Relaxed structures from a DFT study of the CsCl-type RuAl(110) / 7.9 S atoms per nm² / CsCl-type RuAl(110) junction

They can include metastable forms and reference structures, such as a clean host or a free molecule. Learned potentials proposed many of the starting structures, and made any amorphous part.

The stack (Al50Ru50S5), relaxed in r2SCAN under constraints:
105
Lattice="7.3069 0 0 2.4356 8.6113 0 0 0 35" pbc="T T F"
Ru 3.653 0 6.5
Al 6.089 0.861 6.5
Ru 1.218 1.722 6.5
Al 3.653 2.583 6.5
Ru 6.089 3.445 6.5
Al 1.218 4.306 6.5
Ru 3.653 5.167 6.5
Al 6.089 6.028 6.5
Ru 8.525 6.889 6.5
Al 3.653 7.75 6.5
Ru 0 0 8.609
Al 2.436 0.861 8.609
Ru 4.871 1.722 8.609
Al 7.307 2.583 8.609
Ru 2.436 3.445 8.609
Al 4.871 4.306 8.609
Ru 7.307 5.167 8.609
Al 2.436 6.028 8.609
Ru 4.871 6.889 8.609
Al 7.307 7.75 8.609
Ru 3.653 -0.001 10.704
Al 6.088 0.86 10.707
Ru 1.217 1.721 10.704
Al 3.653 2.582 10.707
Ru 6.089 3.444 10.704
Al 1.217 4.305 10.707
Ru 3.653 5.166 10.704
Al 6.088 6.027 10.707
Ru 8.524 6.888 10.704
Al 3.653 7.749 10.707
Ru 0 0 12.808
Al 2.436 0.861 12.829
Ru 4.871 1.722 12.808
Al 7.307 2.583 12.829
Ru 2.436 3.445 12.808
Al 4.871 4.306 12.829
Ru 7.307 5.167 12.808
Al 2.436 6.028 12.829
Ru 4.871 6.889 12.808
Al 7.307 7.75 12.829
Al 6.091 0.863 14.826
Al 3.655 2.586 14.826
Al 1.22 4.308 14.826
Al 6.091 6.03 14.826
Al 3.655 7.753 14.826
Ru 3.654 0 15.035
Ru 1.218 1.723 15.035
Ru 6.089 3.445 15.035
Ru 3.654 5.167 15.035
Ru 8.525 6.889 15.035
S 3.699 0.065 17.204
S 1.264 1.787 17.204
S 6.134 3.508 17.204
S 3.7 5.233 17.204
S 8.569 6.952 17.205
Ru 2.538 1.006 18.903
Ru 7.409 2.729 18.903
Ru 4.974 4.451 18.903
Ru 2.538 6.173 18.903
Ru 7.409 7.895 18.903
Al 0.099 0.14 19.223
Al 4.97 1.862 19.223
Al 2.534 3.585 19.223
Al 7.406 5.307 19.223
Al 4.97 7.029 19.223
Ru 6.187 1 21.198
Ru 3.751 2.722 21.198
Ru 1.316 4.444 21.198
Ru 6.187 6.167 21.198
Ru 3.751 7.889 21.198
Al 3.752 0.14 21.264
Al 1.316 1.862 21.264
Al 6.187 3.584 21.264
Al 3.752 5.306 21.264
Al 8.623 7.029 21.264
Al 0.097 0.138 23.335
Ru 2.533 0.999 23.338
Al 4.969 1.861 23.335
Ru 7.404 2.721 23.338
Al 2.533 3.583 23.335
Ru 4.968 4.443 23.338
Al 7.404 5.305 23.335
Ru 2.533 6.166 23.338
Al 4.969 7.027 23.335
Ru 7.404 7.888 23.338
Al 3.751 0.139 25.432
Ru 6.187 1 25.432
Al 1.315 1.861 25.432
Ru 3.751 2.722 25.432
Al 6.187 3.583 25.432
Ru 1.315 4.444 25.432
Al 3.751 5.305 25.432
Ru 6.187 6.167 25.432
Al 8.622 7.028 25.432
Ru 3.751 7.889 25.432
Al 0.098 0.139 27.541
Ru 2.533 1 27.541
Al 4.969 1.861 27.541
Ru 7.405 2.722 27.541
Al 2.533 3.583 27.541
Ru 4.969 4.444 27.541
Al 7.405 5.305 27.541
Ru 2.533 6.167 27.541
Al 4.969 7.028 27.541
Ru 7.405 7.889 27.541

The stack (Al50Ru50S5), relaxed in r2SCAN under constraints:
105
Lattice="7.3069 0 0 2.4356 8.6113 0 0 0 35" pbc="T T F"
Ru 3.653 0 6.5
Al 6.089 0.861 6.5
Ru 1.218 1.722 6.5
Al 3.653 2.583 6.5
Ru 6.089 3.445 6.5
Al 1.218 4.306 6.5
Ru 3.653 5.167 6.5
Al 6.089 6.028 6.5
Ru 8.525 6.889 6.5
Al 3.653 7.75 6.5
Ru 0 0 8.609
Al 2.436 0.861 8.609
Ru 4.871 1.722 8.609
Al 7.307 2.583 8.609
Ru 2.436 3.445 8.609
Al 4.871 4.306 8.609
Ru 7.307 5.167 8.609
Al 2.436 6.028 8.609
Ru 4.871 6.889 8.609
Al 7.307 7.75 8.609
Ru 3.653 0 10.705
Al 6.089 0.861 10.709
Ru 1.218 1.722 10.705
Al 3.653 2.583 10.709
Ru 6.089 3.444 10.705
Al 1.218 4.306 10.709
Ru 3.653 5.167 10.705
Al 6.089 6.028 10.709
Ru 8.525 6.889 10.705
Al 3.653 7.75 10.709
Ru 0 0 12.81
Al 2.436 0.861 12.831
Ru 4.871 1.722 12.81
Al 7.307 2.583 12.831
Ru 2.436 3.444 12.81
Al 4.871 4.306 12.831
Ru 7.307 5.167 12.81
Al 2.436 6.028 12.831
Ru 4.871 6.889 12.81
Al 7.307 7.75 12.831
Al 6.089 0.861 14.828
Al 3.654 2.584 14.828
Al 1.218 4.306 14.828
Al 6.089 6.028 14.828
Al 3.654 7.75 14.828
Ru 3.654 0 15.039
Ru 1.218 1.722 15.039
Ru 6.089 3.445 15.039
Ru 3.653 5.167 15.039
Ru 8.525 6.889 15.039
S 3.657 0.006 17.209
S 1.22 1.726 17.209
S 6.094 3.451 17.209
S 3.656 5.171 17.209
S 8.528 6.894 17.209
Ru 2.443 0.872 18.908
Ru 7.315 2.594 18.908
Ru 4.879 4.317 18.908
Ru 2.443 6.039 18.908
Ru 7.315 7.761 18.908
Al 0.007 0.01 19.231
Al 4.879 1.733 19.231
Al 2.443 3.455 19.231
Al 7.314 5.177 19.231
Al 4.879 6.9 19.231
Ru 6.097 0.872 21.206
Ru 3.661 2.594 21.207
Ru 1.225 4.316 21.206
Ru 6.097 6.038 21.206
Ru 3.661 7.761 21.207
Al 3.661 0.011 21.272
Al 1.225 1.733 21.271
Al 6.097 3.455 21.271
Al 3.661 5.177 21.272
Al 8.532 6.899 21.271
Al 0.007 0.01 23.344
Ru 2.443 0.872 23.347
Al 4.879 1.733 23.344
Ru 7.314 2.594 23.347
Al 2.443 3.455 23.344
Ru 4.879 4.316 23.347
Al 7.314 5.177 23.344
Ru 2.443 6.038 23.347
Al 4.879 6.899 23.344
Ru 7.314 7.761 23.347
Al 3.661 0.01 25.442
Ru 6.096 0.872 25.442
Al 1.225 1.733 25.442
Ru 3.661 2.594 25.442
Al 6.096 3.455 25.442
Ru 1.225 4.316 25.442
Al 3.661 5.177 25.442
Ru 6.096 6.038 25.442
Al 8.532 6.9 25.442
Ru 3.661 7.761 25.442
Al 0.007 0.01 27.552
Ru 2.443 0.872 27.552
Al 4.879 1.733 27.552
Ru 7.314 2.594 27.552
Al 2.443 3.455 27.552
Ru 4.879 4.316 27.552
Al 7.314 5.177 27.552
Ru 2.443 6.038 27.552
Al 4.879 6.9 27.552
Ru 7.314 7.761 27.552

The stack (Al50Ru50S5), relaxed in r2SCAN under constraints:
105
Lattice="7.3069 0 0 2.4356 8.6113 0 0 0 35" pbc="T T F"
Ru 3.653 0 6.5
Al 6.089 0.861 6.5
Ru 1.218 1.722 6.5
Al 3.653 2.583 6.5
Ru 6.089 3.445 6.5
Al 1.218 4.306 6.5
Ru 3.653 5.167 6.5
Al 6.089 6.028 6.5
Ru 8.525 6.889 6.5
Al 3.653 7.75 6.5
Ru 0 0 8.609
Al 2.436 0.861 8.609
Ru 4.871 1.722 8.609
Al 7.307 2.583 8.609
Ru 2.436 3.445 8.609
Al 4.871 4.306 8.609
Ru 7.307 5.167 8.609
Al 2.436 6.028 8.609
Ru 4.871 6.889 8.609
Al 7.307 7.75 8.609
Ru 3.653 0 10.704
Al 6.089 0.861 10.707
Ru 1.217 1.722 10.704
Al 3.653 2.583 10.707
Ru 6.089 3.444 10.704
Al 1.218 4.306 10.707
Ru 3.653 5.166 10.704
Al 6.089 6.028 10.707
Ru 8.524 6.889 10.704
Al 3.653 7.75 10.707
Ru 0 0 12.844
Al 2.436 0.862 12.778
Ru 4.871 1.722 12.844
Al 7.307 2.584 12.778
Ru 2.436 3.445 12.844
Al 4.872 4.306 12.778
Ru 7.307 5.167 12.844
Al 2.436 6.029 12.778
Ru 4.871 6.889 12.844
Al 7.307 7.751 12.778
Al 6.09 0.862 14.818
Al 3.654 2.584 14.818
Al 1.219 4.307 14.818
Al 6.09 6.029 14.818
Al 3.654 7.751 14.818
Ru 3.657 0.004 15.14
Ru 1.221 1.726 15.14
Ru 6.092 3.449 15.14
Ru 3.657 5.171 15.14
Ru 8.528 6.893 15.14
S 2.402 0.814 16.84
S 7.275 2.539 16.84
S 4.839 4.26 16.84
S 2.403 5.981 16.84
S 7.276 7.706 16.84
Ru 2.375 0.775 19.01
Ru 7.247 2.498 19.01
Ru 4.811 4.22 19.01
Ru 2.375 5.942 19.01
Ru 7.247 7.665 19.01
Al 4.812 1.638 19.219
Al 2.376 3.36 19.22
Al 7.247 5.083 19.22
Al 4.812 6.804 19.219
Al 9.683 8.527 19.22
Ru 6.029 0.775 21.237
Al 1.157 1.636 21.217
Ru 3.593 2.498 21.237
Al 6.028 3.359 21.217
Ru 8.464 4.22 21.237
Al 3.593 5.081 21.217
Ru 6.029 5.942 21.237
Al 8.464 6.803 21.217
Ru 3.593 7.664 21.237
Al 6.029 8.525 21.217
Ru 2.375 0.775 23.341
Al 4.81 1.636 23.338
Ru 7.246 2.497 23.341
Al 2.375 3.358 23.338
Ru 4.81 4.219 23.341
Al 7.246 5.08 23.338
Ru 2.375 5.941 23.341
Al 4.81 6.802 23.338
Ru 7.246 7.664 23.341
Al 9.682 8.525 23.338
Ru 6.028 0.775 25.436
Al 1.157 1.636 25.436
Ru 3.593 2.497 25.436
Al 6.029 3.358 25.436
Ru 8.464 4.22 25.436
Al 3.593 5.081 25.436
Ru 6.029 5.942 25.436
Al 8.464 6.803 25.436
Ru 3.593 7.664 25.436
Al 6.029 8.525 25.436
Ru 2.375 0.775 27.545
Al 4.811 1.636 27.545
Ru 7.246 2.497 27.545
Al 2.375 3.358 27.545
Ru 4.811 4.22 27.545
Al 7.246 5.081 27.545
Ru 2.375 5.942 27.545
Al 4.811 6.803 27.545
Ru 7.246 7.664 27.545
Al 9.682 8.525 27.545

The stack (Al52Ru52S5), relaxed in r2SCAN under constraints:
109
Lattice="7.3069 0 0 2.4356 8.6113 0 0 0 35" pbc="T T F"
Ru 3.653 0 6.5
Al 6.089 0.861 6.5
Ru 1.218 1.722 6.5
Al 3.653 2.583 6.5
Ru 6.089 3.445 6.5
Al 1.218 4.306 6.5
Ru 3.653 5.167 6.5
Al 6.089 6.028 6.5
Ru 8.525 6.889 6.5
Al 3.653 7.75 6.5
Ru 0 0 8.609
Al 2.436 0.861 8.609
Ru 4.871 1.722 8.609
Al 7.307 2.583 8.609
Ru 2.436 3.445 8.609
Al 4.871 4.306 8.609
Ru 7.307 5.167 8.609
Al 2.436 6.028 8.609
Ru 4.871 6.889 8.609
Al 7.307 7.75 8.609
Al 6.085 0.87 10.698
Ru 1.221 1.725 10.715
Al 3.665 2.575 10.684
Ru 6.089 3.46 10.714
Al 8.52 4.314 10.691
Ru 3.656 5.168 10.713
Al 6.084 6.035 10.709
Ru 8.52 6.891 10.715
Al 3.656 7.746 10.705
Ru 6.089 8.605 10.716
Ru 7.295 0 12.797
Al 2.453 0.833 12.822
Ru 4.861 1.734 12.82
Al 7.284 2.602 12.803
Ru 2.456 3.452 12.767
Al 4.883 4.306 12.847
Ru 7.32 5.184 12.83
Al 2.438 6.043 12.832
Al 7.299 7.762 12.84
Ru 4.86 6.875 12.853
Al 1.234 4.264 14.731
Al 6.101 0.922 14.784
Al 3.588 2.533 14.798
Al 6.121 6.029 14.81
Al 3.652 7.831 14.823
Ru 1.198 1.719 14.92
Ru 6.052 3.489 15.124
Ru 3.608 5.21 15.147
Ru 6.138 8.537 15.118
Ru 8.587 6.942 15.207
Al 2.289 0.945 17.015
Ru 4.708 1.782 17.018
Al 7.246 2.037 17.021
Ru 2.204 3.587 17.019
S 4.501 4 17.014
S 7.236 4.422 17.024
S 2.355 5.927 17.023
S 5.13 7.216 17.005
S 7.885 8.231 17.038
Ru 6.062 3.477 18.924
Ru 3.619 5.201 18.887
Ru 8.601 6.933 18.852
Ru 6.153 8.521 18.898
Ru 1.21 1.711 19.117
Al 3.598 2.527 19.24
Al 6.128 6.017 19.229
Al 3.663 7.825 19.215
Al 6.114 0.917 19.259
Al 1.243 4.256 19.311
Al 2.459 0.828 21.219
Ru 4.867 1.727 21.219
Al 7.291 2.597 21.236
Al 4.89 4.301 21.194
Ru 7.329 5.18 21.212
Al 2.447 6.038 21.209
Ru 4.869 6.872 21.184
Al 7.305 7.758 21.2
Ru 9.74 8.606 21.243
Ru 2.464 3.446 21.273
Al 6.09 0.866 23.342
Ru 1.226 1.722 23.325
Ru 6.095 3.456 23.326
Al 8.525 4.311 23.348
Ru 3.661 5.165 23.326
Al 6.089 6.032 23.331
Ru 8.526 6.888 23.325
Al 3.662 7.743 23.335
Ru 6.094 8.601 23.324
Al 3.671 2.572 23.357
Al 2.439 0.86 25.431
Ru 4.874 1.721 25.431
Al 7.31 2.582 25.431
Ru 2.439 3.443 25.431
Al 4.874 4.304 25.431
Ru 7.31 5.166 25.431
Al 2.439 6.027 25.431
Ru 4.874 6.888 25.431
Al 7.31 7.749 25.431
Ru 2.439 8.61 25.431
Al 6.092 0.86 27.54
Ru 1.221 1.721 27.54
Al 3.657 2.582 27.54
Ru 6.092 3.443 27.54
Al 1.221 4.304 27.54
Ru 3.657 5.166 27.54
Al 6.092 6.027 27.54
Ru 8.528 6.888 27.54
Al 3.657 7.749 27.54
Ru 6.092 8.61 27.54

The stack (Al53Ru53S5), relaxed in r2SCAN under constraints:
111
Lattice="7.3069 0 0 2.4356 8.6113 0 0 0 35" pbc="T T F"
Ru 3.653 0 6.5
Al 6.089 0.861 6.5
Ru 1.218 1.722 6.5
Al 3.653 2.583 6.5
Ru 6.089 3.445 6.5
Al 1.218 4.306 6.5
Ru 3.653 5.167 6.5
Al 6.089 6.028 6.5
Ru 8.525 6.889 6.5
Al 3.653 7.75 6.5
Ru 0 0 8.609
Al 2.436 0.861 8.609
Ru 4.871 1.722 8.609
Al 7.307 2.583 8.609
Ru 2.436 3.445 8.609
Al 4.871 4.306 8.609
Ru 7.307 5.167 8.609
Al 2.436 6.028 8.609
Ru 4.871 6.889 8.609
Al 7.307 7.75 8.609
Al 6.078 0.875 10.691
Ru 1.217 1.721 10.708
Al 3.647 2.588 10.704
Ru 6.081 3.456 10.714
Al 8.515 4.309 10.713
Ru 3.652 5.166 10.718
Al 6.099 6.022 10.714
Ru 8.533 6.885 10.706
Al 3.673 7.736 10.688
Ru 6.092 8.606 10.706
Ru 2.456 8.591 12.749
Al 2.446 0.856 12.809
Ru 4.856 1.731 12.81
Al 7.282 2.601 12.801
Ru 2.403 3.454 12.826
Al 2.426 5.997 12.846
Ru 4.891 6.887 12.832
Al 7.329 7.728 12.797
Al 4.855 4.316 12.864
Ru 7.297 5.162 12.865
Al 6.242 0.823 14.697
Al 3.533 7.614 14.752
Al 3.591 2.72 14.852
Al 6.033 5.954 14.911
Ru 3.716 0.063 14.959
Ru 1.255 1.773 14.984
Ru 6.095 3.393 15.041
Al 8.5 4.368 14.976
Ru 3.634 5.178 15.093
Ru 8.421 6.938 15.119
S 2.062 0.332 16.404
S 5.026 1.679 16.396
S 7.342 7.399 17.149
Al 7.257 2.68 17.223
Ru 2.358 3.551 17.22
Ru 7.339 5.214 17.25
Al 2.548 6.108 17.187
Ru 5.092 6.952 17.15
Al 4.878 4.381 17.252
S 7.205 0.315 18.048
S 2.832 1.578 18.042
Ru 3.649 5.364 19.338
Ru 8.465 7.17 19.256
Ru 1.136 1.86 19.442
Ru 6.138 3.628 19.422
Ru 3.608 0.145 19.491
Al 8.553 4.511 19.458
Al 6.059 6.143 19.512
Al 3.719 7.809 19.575
Al 5.919 1.165 19.713
Al 3.755 2.93 19.684
Al 2.443 6.214 21.546
Ru 7.303 0.181 21.592
Al 2.417 1.059 21.622
Al 7.277 2.796 21.635
Ru 2.397 3.652 21.591
Al 4.873 4.527 21.591
Ru 7.333 5.383 21.563
Ru 4.885 7.077 21.621
Al 7.329 7.929 21.626
Ru 4.829 1.927 21.695
Ru 3.644 0.191 23.727
Al 6.096 1.04 23.736
Ru 1.206 1.917 23.717
Al 3.62 2.795 23.741
Ru 6.072 3.646 23.72
Al 8.507 4.501 23.719
Ru 3.644 5.366 23.711
Al 6.091 6.215 23.715
Ru 8.524 7.071 23.712
Al 3.642 7.946 23.724
Ru 7.297 0.195 25.819
Al 2.426 1.056 25.819
Ru 4.861 1.917 25.819
Al 7.297 2.778 25.819
Ru 2.426 3.639 25.819
Al 4.861 4.5 25.819
Ru 7.297 5.361 25.819
Al 2.426 6.223 25.819
Ru 4.861 7.084 25.819
Al 7.297 7.945 25.819
Ru 3.644 0.195 27.929
Al 6.079 1.056 27.929
Ru 1.208 1.917 27.929
Al 3.644 2.778 27.929
Ru 6.079 3.639 27.929
Al 8.515 4.5 27.929
Ru 3.644 5.361 27.929
Al 6.079 6.223 27.929
Ru 8.515 7.084 27.929
Al 3.644 7.945 27.929

One of the parted halves (Al25Ru25S2), relaxed in r2SCAN with the first 20 atoms held:
52
Lattice="7.3069 0 0 2.4356 8.6113 0 0 0 35" pbc="T T F"
Ru 3.653 0 6.5
Al 6.089 0.861 6.5
Ru 1.218 1.722 6.5
Al 3.653 2.583 6.5
Ru 6.089 3.445 6.5
Al 1.218 4.306 6.5
Ru 3.653 5.167 6.5
Al 6.089 6.028 6.5
Ru 8.525 6.889 6.5
Al 3.653 7.75 6.5
Ru 0 0 8.609
Al 2.436 0.861 8.609
Ru 4.871 1.722 8.609
Al 7.307 2.583 8.609
Ru 2.436 3.445 8.609
Al 4.871 4.306 8.609
Ru 7.307 5.167 8.609
Al 2.436 6.028 8.609
Ru 4.871 6.889 8.609
Al 7.307 7.75 8.609
Al 6.084 0.868 10.701
Ru 1.219 1.724 10.689
Al 3.661 2.579 10.701
Ru 6.089 3.458 10.717
Al 8.523 4.316 10.708
Ru 3.669 5.16 10.706
Al 6.09 6.029 10.723
Ru 8.511 6.899 10.706
Al 3.658 7.743 10.708
Ru 6.092 8.601 10.717
Al 2.438 6.03 12.736
Al 2.414 0.865 12.777
Ru 4.874 1.724 12.81
Al 7.333 2.584 12.778
Ru 2.448 3.458 12.788
Ru 9.735 8.603 12.788
Al 4.872 4.3 12.855
Ru 7.302 5.177 12.852
Ru 4.88 6.883 12.851
Al 7.31 7.76 12.854
Al 6.125 0.87 14.859
Ru 1.221 1.725 14.885
Al 3.623 2.58 14.858
Al 1.212 4.26 14.881
Al 6.093 6.032 14.919
Al 3.665 7.8 14.881
Ru 3.66 0.051 14.996
Ru 6.089 3.399 14.997
Ru 3.578 5.192 14.984
Ru 8.606 6.87 14.984
S 5.069 4.626 16.588
S 7.117 7.438 16.59

One of the parted halves (Al26Ru26S3), relaxed in r2SCAN with the first 20 atoms held:
55
Lattice="7.3069 0 0 2.4356 8.6113 0 0 0 35" pbc="T T F"
Ru 6.108 0.775 25.524
Al 1.236 1.636 25.524
Ru 3.672 2.498 25.524
Al 6.108 3.359 25.524
Ru 1.236 4.22 25.524
Al 3.672 5.081 25.524
Ru 6.108 5.942 25.524
Al 8.543 6.803 25.524
Ru 3.672 7.664 25.524
Al 6.108 8.525 25.524
Ru 2.454 0.775 27.634
Al 4.89 1.636 27.634
Ru 7.325 2.498 27.634
Al 2.454 3.359 27.634
Ru 4.89 4.22 27.634
Al 7.325 5.081 27.634
Ru 2.454 5.942 27.634
Al 4.89 6.803 27.634
Ru 7.325 7.664 27.634
Al 2.454 8.525 27.634
Ru 3.717 2.472 17.248
Al 1.317 1.937 17.263
S 6.017 3.134 17.263
S 3.962 0.147 17.402
S 3.318 4.822 17.361
Ru 4.943 4.286 18.98
Ru 2.444 0.695 19.082
Ru 7.254 2.537 19.132
Ru 2.449 5.955 19.144
Ru 7.367 7.66 19.138
Al 2.448 8.537 19.245
Al 4.88 1.62 19.312
Al 2.437 3.351 19.293
Al 7.376 5.119 19.274
Al 4.897 6.794 19.322
Ru 6.103 0.778 21.322
Al 1.23 1.621 21.324
Ru 3.673 2.504 21.317
Al 6.099 3.373 21.329
Ru 1.238 4.199 21.319
Al 3.66 5.091 21.294
Ru 6.109 5.93 21.315
Ru 3.66 7.67 21.317
Al 6.109 8.511 21.299
Al 8.546 6.794 21.371
Ru 2.46 0.779 23.417
Al 4.894 1.639 23.431
Ru 7.323 2.496 23.427
Al 2.449 3.355 23.433
Ru 4.883 4.222 23.422
Al 7.324 5.08 23.428
Ru 2.458 5.93 23.436
Al 4.89 6.808 23.421
Ru 7.322 7.67 23.431
Al 2.459 8.523 23.431

One of the parted halves (Al25Ru25S3), relaxed in r2SCAN with the first 20 atoms held:
53
Lattice="7.3069 0 0 2.4356 8.6113 0 0 0 35" pbc="T T F"
Ru 6.108 0.775 25.524
Al 1.236 1.636 25.524
Ru 3.672 2.498 25.524
Al 6.108 3.359 25.524
Ru 1.236 4.22 25.524
Al 3.672 5.081 25.524
Ru 6.108 5.942 25.524
Al 8.543 6.803 25.524
Ru 3.672 7.664 25.524
Al 6.108 8.525 25.524
Ru 2.454 0.775 27.634
Al 4.89 1.636 27.634
Ru 7.325 2.498 27.634
Al 2.454 3.359 27.634
Ru 4.89 4.22 27.634
Al 7.325 5.081 27.634
Ru 2.454 5.942 27.634
Al 4.89 6.803 27.634
Ru 7.325 7.664 27.634
Al 2.454 8.525 27.634
S 4.127 5.436 17.473
S 8.223 6.641 17.474
S 0.977 1.209 17.563
Ru 2.43 5.888 19.039
Ru 7.293 2.522 19.14
Ru 2.529 0.771 19.166
Al 4.882 1.647 19.248
Ru 4.892 4.157 19.189
Al 7.3 5.049 19.206
Al 4.901 6.828 19.201
Ru 7.281 7.711 19.188
Al 2.452 3.327 19.339
Al 2.427 8.486 19.259
Ru 6.117 0.773 21.303
Al 1.234 1.639 21.295
Ru 1.236 4.242 21.306
Al 3.687 5.07 21.32
Ru 6.104 5.94 21.271
Al 8.527 6.804 21.313
Ru 3.664 7.65 21.266
Ru 3.672 2.49 21.351
Al 6.109 3.346 21.398
Al 6.099 8.53 21.416
Ru 2.435 0.778 23.439
Al 4.894 1.631 23.434
Ru 7.336 2.486 23.434
Al 2.452 3.368 23.429
Ru 4.889 4.231 23.438
Al 7.323 5.081 23.419
Ru 2.457 5.948 23.413
Al 4.893 6.804 23.412
Ru 7.331 7.653 23.434
Al 2.449 8.518 23.413

One of the parted halves (Al25Ru25S3), relaxed in r2SCAN with the first 20 atoms held:
53
Lattice="7.3069 0 0 2.4356 8.6113 0 0 0 35" pbc="T T F"
Ru 3.653 0 6.5
Al 6.089 0.861 6.5
Ru 1.218 1.722 6.5
Al 3.653 2.583 6.5
Ru 6.089 3.445 6.5
Al 1.218 4.306 6.5
Ru 3.653 5.167 6.5
Al 6.089 6.028 6.5
Ru 8.525 6.889 6.5
Al 3.653 7.75 6.5
Ru 0 0 8.609
Al 2.436 0.861 8.609
Ru 4.871 1.722 8.609
Al 7.307 2.583 8.609
Ru 2.436 3.445 8.609
Al 4.871 4.306 8.609
Ru 7.307 5.167 8.609
Al 2.436 6.028 8.609
Ru 4.871 6.889 8.609
Al 7.307 7.75 8.609
Al 6.082 0.859 10.706
Ru 1.22 1.705 10.693
Al 3.652 2.571 10.704
Ru 6.075 3.455 10.7
Al 8.519 4.306 10.705
Ru 3.667 5.158 10.703
Al 6.087 6.029 10.722
Ru 8.512 6.892 10.702
Al 3.652 7.737 10.717
Ru 6.08 8.596 10.723
Al 7.304 2.595 12.721
Al 2.436 6.02 12.729
Ru 0.01 0.001 12.822
Al 2.427 0.857 12.825
Ru 4.862 1.708 12.82
Ru 2.431 3.441 12.794
Al 4.868 4.301 12.839
Ru 7.291 5.174 12.84
Al 7.323 7.754 12.829
Ru 4.886 6.893 12.878
Al 3.647 2.585 14.819
Al 6.099 0.85 14.859
Ru 1.189 1.761 14.943
Al 8.511 4.282 14.879
Al 6.054 5.975 14.927
Al 3.599 7.706 14.897
Ru 6.12 3.368 14.982
Ru 3.572 5.154 14.982
Ru 8.542 6.849 14.954
Ru 3.676 0.047 15.111
S 1.952 0.479 16.641
S 4.969 4.434 16.588
S 7.119 7.226 16.654

One of the parted halves (Al26Ru26S2), relaxed in r2SCAN with the first 20 atoms held:
54
Lattice="7.3069 0 0 2.4356 8.6113 0 0 0 35" pbc="T T F"
Ru 6.108 0.775 25.524
Al 1.236 1.636 25.524
Ru 3.672 2.498 25.524
Al 6.108 3.359 25.524
Ru 1.236 4.22 25.524
Al 3.672 5.081 25.524
Ru 6.108 5.942 25.524
Al 8.543 6.803 25.524
Ru 3.672 7.664 25.524
Al 6.108 8.525 25.524
Ru 2.454 0.775 27.634
Al 4.89 1.636 27.634
Ru 7.325 2.498 27.634
Al 2.454 3.359 27.634
Ru 4.89 4.22 27.634
Al 7.325 5.081 27.634
Ru 2.454 5.942 27.634
Al 4.89 6.803 27.634
Ru 7.325 7.664 27.634
Al 2.454 8.525 27.634
Al 1.239 2.087 17.3
Ru 3.654 2.496 17.295
S 3.98 0.186 17.409
S 3.478 4.805 17.413
Ru 2.452 0.683 19.072
Ru 4.896 4.241 19.105
Ru 2.423 5.975 19.11
Ru 7.371 7.627 19.125
Ru 7.267 2.524 19.239
Al 7.332 5.058 19.213
Al 2.459 8.555 19.23
Al 4.922 1.648 19.283
Al 2.403 3.344 19.316
Al 4.889 6.774 19.318
Ru 6.093 0.754 21.324
Al 1.223 1.627 21.317
Ru 3.669 2.498 21.324
Ru 1.245 4.229 21.332
Al 3.677 5.086 21.266
Ru 6.122 5.94 21.322
Ru 3.665 7.669 21.316
Al 6.104 8.519 21.28
Al 6.101 3.37 21.372
Al 8.549 6.793 21.358
Ru 2.461 0.777 23.411
Al 4.892 1.64 23.429
Ru 7.329 2.493 23.43
Al 2.451 3.353 23.43
Ru 4.875 4.228 23.424
Al 7.32 5.08 23.435
Ru 2.458 5.931 23.429
Al 4.889 6.808 23.422
Ru 7.323 7.67 23.43
Al 2.46 8.522 23.432

One of the parted halves (Al26Ru26S3), relaxed in r2SCAN with the first 20 atoms held:
55
Lattice="7.3069 0 0 2.4356 8.6113 0 0 0 35" pbc="T T F"
Ru 3.653 0 6.5
Al 6.089 0.861 6.5
Ru 1.218 1.722 6.5
Al 3.653 2.583 6.5
Ru 6.089 3.445 6.5
Al 1.218 4.306 6.5
Ru 3.653 5.167 6.5
Al 6.089 6.028 6.5
Ru 8.525 6.889 6.5
Al 3.653 7.75 6.5
Ru 0 0 8.609
Al 2.436 0.861 8.609
Ru 4.871 1.722 8.609
Al 7.307 2.583 8.609
Ru 2.436 3.445 8.609
Al 4.871 4.306 8.609
Ru 7.307 5.167 8.609
Al 2.436 6.028 8.609
Ru 4.871 6.889 8.609
Al 7.307 7.75 8.609
Ru 3.649 0.005 10.702
Al 6.093 0.858 10.703
Ru 1.222 1.724 10.716
Al 3.656 2.585 10.702
Ru 6.086 3.441 10.707
Al 8.518 4.301 10.701
Ru 3.646 5.168 10.712
Al 6.087 6.026 10.706
Ru 8.527 6.875 10.698
Al 3.653 7.754 10.713
Ru 7.294 0.004 12.817
Al 2.436 0.845 12.835
Ru 4.865 1.723 12.811
Al 7.3 2.567 12.809
Ru 2.435 3.45 12.817
Al 4.861 4.319 12.805
Ru 7.307 5.144 12.814
Al 2.422 6.036 12.839
Ru 4.871 6.875 12.819
Al 7.309 7.741 12.764
Al 3.641 2.565 14.821
Al 8.506 4.295 14.84
Al 3.659 7.738 14.812
Al 6.08 0.87 14.889
Al 6.139 6.064 14.861
Ru 6.015 3.482 15.001
Ru 8.518 6.899 14.99
Ru 6.128 8.605 14.996
Ru 1.205 1.639 15.053
Ru 3.705 5.23 15.154
S 2.723 1.091 16.732
S 2.08 5.766 16.773
Al 7.385 2.883 16.87
Ru 2.478 3.417 16.886
S 4.779 4.079 16.871
